Relaxed structures from a DFT study of interstitial Li at the intrinsic stacking fault on (111) in Si (Fd-3m)

They can include metastable forms, forms that only their symmetry keeps from distorting, and reference structures, such as a clean host or a free molecule. Many lattices were held, and may come from another functional. Learned potentials proposed many of the starting structures, and made any amorphous part.

A periodic cell with the fault and a point defect at one site (1 Li and 192 Si atoms, charge +1), relaxed in r2SCAN:
193
Lattice="11.54 -6.6626 0 0 13.3252 0 0 0 25.1684" pbc="T T T"
Si 9.615 -3.331 2.334
Si 3.846 -0.015 2.325
Si 7.695 -0.001 2.333
Si 11.539 0.001 2.333
Si 1.91 3.339 2.325
Si 5.782 3.339 2.325
Si 9.617 3.332 2.334
Si 3.846 6.665 2.333
Si 7.694 6.663 2.334
Si 11.538 6.661 2.333
Si 1.922 9.992 2.333
Si 5.77 9.993 2.333
Si 7.693 -4.442 3.118
Si 11.537 -4.444 3.118
Si 5.773 -1.111 3.118
Si 9.617 -1.111 3.118
Si 3.846 2.221 3.056
Si 7.695 2.219 3.117
Si 1.924 5.556 3.118
Si 5.769 5.556 3.118
Si 9.615 5.552 3.118
Si -0.001 8.883 3.118
Si 3.846 8.885 3.118
Si 1.92 12.214 3.118
Si 3.846 2.221 5.397
Si 7.693 -4.442 5.473
Si 11.531 -4.435 5.473
Si 5.768 -1.12 5.474
Si 9.614 -1.109 5.472
Si 7.7 2.227 5.473
Si 1.913 5.556 5.473
Si 5.778 5.556 5.473
Si 9.618 5.553 5.472
Si -0.001 8.883 5.473
Si 3.846 8.881 5.472
Si 1.924 12.205 5.473
Si 7.695 -2.222 6.261
Si 11.535 -2.218 6.262
Si 1.908 1.102 6.254
Si 5.783 1.103 6.254
Si 9.618 1.109 6.261
Si 7.696 4.444 6.262
Si 11.537 4.441 6.261
Si 3.846 4.457 6.254
Si 1.923 7.776 6.261
Si 5.769 7.776 6.261
Si 9.614 7.771 6.261
Si 3.846 11.1 6.262
Li 3.843 2.219 7.838
Si 7.697 -2.234 8.614
Si 11.531 -2.216 8.613
Si 1.854 1.072 8.647
Si 5.836 1.072 8.647
Si 9.629 1.113 8.614
Si 7.699 4.446 8.613
Si 11.534 4.428 8.614
Si 3.845 4.519 8.646
Si 1.913 7.784 8.614
Si 5.778 7.784 8.614
Si 9.601 7.776 8.614
Si 3.846 11.097 8.613
Si 5.772 -3.326 9.416
Si 9.619 -3.336 9.417
Si 3.845 -0.014 9.422
Si 7.744 -0.03 9.434
Si 1.908 3.34 9.422
Si 5.782 3.34 9.422
Si 9.613 3.327 9.416
Si 11.486 6.632 9.435
Si 0.004 6.663 9.416
Si 3.846 6.723 9.434
Si 7.687 6.663 9.417
Si 1.92 9.999 9.416
Si 5.771 -3.33 11.787
Si 9.617 -3.332 11.787
Si 3.846 0.001 11.793
Si 7.698 -0.003 11.801
Si 1.923 3.331 11.794
Si 5.769 3.331 11.793
Si 9.616 3.33 11.787
Si 0.001 6.663 11.787
Si 3.846 6.668 11.801
Si 7.692 6.663 11.787
Si 11.534 6.659 11.802
Si 1.922 9.995 11.787
Si 9.612 -5.551 12.583
Si 7.694 -2.226 12.583
Si 11.538 -2.22 12.579
Si 1.921 1.109 12.58
Si 5.771 1.109 12.58
Si 9.62 1.112 12.583
Si 3.846 4.443 12.58
Si 7.695 4.443 12.578
Si 11.539 4.437 12.583
Si 1.92 7.776 12.583
Si 5.773 7.776 12.583
Si 3.846 11.102 12.578
Si 9.615 -5.552 14.954
Si 3.847 -2.221 14.951
Si 7.694 -2.222 14.954
Si 1.923 1.11 14.952
Si 5.77 1.11 14.952
Si 9.618 1.111 14.954
Si 0 4.442 14.951
Si 3.847 4.442 14.952
Si 7.693 4.442 14.951
Si 1.923 7.774 14.954
Si 5.771 7.774 14.954
Si -0.001 11.103 14.954
Si 5.77 -3.331 15.739
Si 9.618 -3.331 15.739
Si -0.001 0 15.738
Si 3.847 0 15.737
Si 7.694 0 15.737
Si 1.923 3.332 15.737
Si 5.771 3.332 15.737
Si 9.616 3.331 15.739
Si 0.001 6.662 15.739
Si 3.847 6.664 15.737
Si 7.693 6.662 15.739
Si 1.924 9.995 15.739
Si 5.77 -3.331 18.092
Si 9.617 -3.331 18.092
Si 0 0 18.091
Si 3.846 0 18.091
Si 7.693 0 18.091
Si 1.923 3.331 18.091
Si 5.77 3.331 18.091
Si 9.616 3.331 18.092
Si 0 6.662 18.092
Si 3.846 6.662 18.091
Si 7.693 6.662 18.092
Si 1.923 9.994 18.092
Si 7.693 -4.442 18.873
Si 1.923 -1.11 18.873
Si 5.77 -1.11 18.872
Si 9.616 -1.11 18.873
Si 0 2.221 18.873
Si 3.846 2.221 18.872
Si 7.693 2.22 18.873
Si 1.924 5.552 18.873
Si 5.77 5.552 18.873
Si 9.617 5.552 18.873
Si 0 8.883 18.873
Si 3.847 8.883 18.872
Si 7.693 -4.442 21.227
Si 1.923 -1.111 21.227
Si 5.77 -1.111 21.227
Si 9.616 -1.11 21.227
Si -0.001 2.22 21.227
Si 3.846 2.221 21.227
Si 7.693 2.22 21.227
Si 1.923 5.552 21.227
Si 5.77 5.552 21.227
Si 9.617 5.552 21.227
Si 0 8.883 21.227
Si 3.846 8.883 21.227
Si 9.616 -5.552 22.01
Si 3.846 -2.222 22.007
Si 7.693 -2.221 22.01
Si 1.923 1.11 22.009
Si 5.77 1.11 22.008
Si 9.617 1.11 22.01
Si -0.001 4.442 22.008
Si 3.846 4.442 22.008
Si 7.694 4.442 22.008
Si 1.923 7.773 22.01
Si 5.77 7.773 22.01
Si 0 11.104 22.01
Si 9.616 -5.552 24.364
Si 7.693 -2.221 24.364
Si 11.537 -2.22 24.362
Si 1.921 1.109 24.363
Si 5.771 1.109 24.363
Si 9.617 1.11 24.364
Si 3.846 4.443 24.363
Si 7.695 4.443 24.362
Si 1.923 7.773 24.364
Si 5.77 7.773 24.364
Si -0.001 11.104 24.364
Si 3.846 11.101 24.362
Si 5.77 -3.331 25.147
Si 9.616 -3.332 25.147
Si 3.846 -0.003 25.139
Si 7.694 0 25.147
Si 1.921 3.332 25.139
Si 5.772 3.332 25.139
Si 9.616 3.331 25.147
Si 0 6.663 25.147
Si 3.846 6.663 25.147
Si 7.693 6.663 25.147
Si 11.539 6.662 25.147
Si 1.923 9.994 25.147

A periodic cell with the fault and a point defect at one site (1 Li and 192 Si atoms, charge +1), relaxed in r2SCAN:
193
Lattice="11.54 -6.6626 0 0 13.3252 0 0 0 25.1684" pbc="T T T"
Si 5.774 -3.334 2.328
Si 9.618 -3.336 2.328
Si 3.853 -0.004 2.328
Si 7.692 0 2.324
Si 1.927 3.328 2.325
Si 5.777 3.327 2.328
Si 9.621 3.328 2.328
Si 0.004 6.663 2.328
Si 3.851 6.663 2.328
Si 7.702 6.662 2.324
Si 1.928 9.985 2.324
Si 0.002 13.321 2.328
Si 7.697 -4.444 3.114
Si 5.775 -1.114 3.114
Si 9.617 -1.111 3.098
Si 0.006 2.219 3.107
Si 3.849 2.219 3.107
Si 7.699 2.218 3.114
Si 1.928 5.547 3.107
Si 9.621 5.548 3.114
Si 5.778 5.551 3.099
Si 0.004 8.882 3.114
Si 3.852 8.881 3.114
Si 1.928 12.207 3.099
Si 9.569 -1.084 5.45
Si 1.928 12.151 5.45
Si 11.532 -4.452 5.463
Si 7.701 -4.441 5.468
Si 5.769 -1.113 5.468
Si 3.864 2.21 5.462
Si 7.695 2.221 5.468
Si 9.626 5.55 5.468
Si 1.927 5.563 5.463
Si 5.826 5.578 5.451
Si 0.003 8.875 5.468
Si 3.853 8.875 5.468
Si 11.478 -2.186 6.235
Si 1.928 1.029 6.234
Si 3.917 4.477 6.236
Si 7.684 -2.227 6.266
Si 5.781 1.103 6.267
Si 9.617 1.121 6.265
Si 7.712 4.436 6.266
Si 11.535 4.427 6.266
Si 1.928 7.777 6.267
Si 5.78 7.783 6.266
Si 9.615 7.766 6.267
Si 3.861 11.09 6.266
Li 1.926 3.324 7.052
Si 7.696 -2.222 8.618
Si 11.531 -2.216 8.628
Si 1.929 1.091 8.628
Si 5.778 1.105 8.618
Si 9.619 1.108 8.618
Si 3.866 4.447 8.628
Si 7.701 4.44 8.618
Si 1.928 7.774 8.618
Si 5.778 7.771 8.618
Si 9.618 7.768 8.618
Si 0.006 11.098 8.618
Si 3.851 11.098 8.618
Si 5.775 -3.335 9.411
Si 9.614 -3.34 9.411
Si 3.861 -0.007 9.411
Si 7.7 -0.004 9.412
Si 5.783 3.322 9.411
Si 9.622 3.328 9.411
Si 0.006 6.669 9.411
Si 3.851 6.67 9.411
Si 7.697 6.659 9.412
Si 11.536 6.656 9.411
Si 1.928 9.993 9.412
Si 1.929 3.328 9.49
Si 5.776 -3.334 11.781
Si 9.619 -3.336 11.783
Si 3.855 -0.005 11.783
Si 7.699 -0.003 11.782
Si 1.929 3.329 11.844
Si 5.779 3.327 11.783
Si 9.622 3.329 11.782
Si 0.005 6.664 11.783
Si 3.852 6.663 11.783
Si 7.699 6.66 11.783
Si 1.929 9.992 11.783
Si 0.002 13.321 11.783
Si 9.621 -5.556 12.575
Si 7.697 -2.223 12.574
Si 11.532 -2.216 12.582
Si 1.928 1.093 12.582
Si 5.776 1.107 12.575
Si 9.62 1.109 12.574
Si 3.865 4.446 12.582
Si 7.7 4.44 12.574
Si 1.928 7.772 12.576
Si 5.777 7.771 12.574
Si 0.005 11.1 12.574
Si 3.852 11.1 12.574
Si 9.622 -5.555 14.947
Si 3.852 -2.224 14.946
Si 7.698 -2.223 14.946
Si 5.775 1.108 14.947
Si 9.621 1.109 14.946
Si 7.699 4.44 14.946
Si 1.928 7.771 14.947
Si 5.775 7.771 14.946
Si 0.005 11.102 14.946
Si 1.928 1.105 14.953
Si 0.002 4.441 14.953
Si 3.854 4.441 14.953
Si 5.775 -3.334 15.733
Si 9.619 -3.334 15.735
Si 3.854 -0.004 15.734
Si 7.699 -0.002 15.732
Si 1.928 3.329 15.733
Si 5.778 3.328 15.735
Si 9.622 3.329 15.732
Si 0.005 6.663 15.735
Si 3.852 6.663 15.735
Si 7.698 6.66 15.732
Si 1.929 9.992 15.733
Si 0.003 13.321 15.735
Si 5.774 -3.334 18.086
Si 9.62 -3.334 18.087
Si 0.004 -0.003 18.088
Si 3.852 -0.003 18.087
Si 7.698 -0.003 18.086
Si 1.928 3.328 18.086
Si 5.775 3.328 18.087
Si 9.621 3.329 18.086
Si 0.004 6.661 18.088
Si 3.851 6.66 18.087
Si 7.698 6.66 18.086
Si 1.928 9.991 18.086
Si 7.697 -4.445 18.868
Si 1.928 -1.113 18.868
Si 5.775 -1.114 18.868
Si 9.621 -1.113 18.868
Si 0.004 2.218 18.867
Si 3.851 2.218 18.867
Si 7.699 2.218 18.868
Si 1.928 5.55 18.867
Si 5.775 5.55 18.868
Si 9.62 5.549 18.868
Si 0.004 8.882 18.868
Si 3.851 8.881 18.868
Si 7.697 -4.445 21.223
Si 1.927 -1.114 21.223
Si 5.774 -1.114 21.223
Si 9.62 -1.113 21.223
Si 0.004 2.218 21.222
Si 3.85 2.218 21.222
Si 7.698 2.218 21.223
Si 1.927 5.549 21.222
Si 5.774 5.549 21.223
Si 9.62 5.549 21.223
Si 0.004 8.881 21.223
Si 3.851 8.881 21.223
Si 9.621 -5.555 22.003
Si 3.851 -2.223 22.005
Si 7.697 -2.224 22.005
Si 1.927 1.108 22.004
Si 5.774 1.108 22.003
Si 9.621 1.108 22.005
Si 0.004 4.439 22.004
Si 3.851 4.439 22.004
Si 7.697 4.439 22.005
Si 1.927 7.77 22.003
Si 5.773 7.77 22.005
Si 0.004 11.102 22.005
Si 9.621 -5.555 24.357
Si 3.851 -2.224 24.36
Si 7.697 -2.224 24.36
Si 1.927 1.107 24.359
Si 5.773 1.108 24.357
Si 9.621 1.108 24.36
Si 0.003 4.439 24.359
Si 3.851 4.439 24.359
Si 7.697 4.439 24.36
Si 1.927 7.769 24.357
Si 5.774 7.77 24.36
Si 0.004 11.101 24.36
Si 5.774 -3.334 25.142
Si 9.621 -3.334 25.141
Si 0.004 -0.002 25.141
Si 3.851 -0.002 25.141
Si 7.696 -0.002 25.139
Si 1.927 3.329 25.138
Si 5.774 3.328 25.141
Si 9.621 3.329 25.142
Si 0.005 6.66 25.141
Si 3.85 6.66 25.141
Si 7.699 6.661 25.139
Si 1.927 9.99 25.139
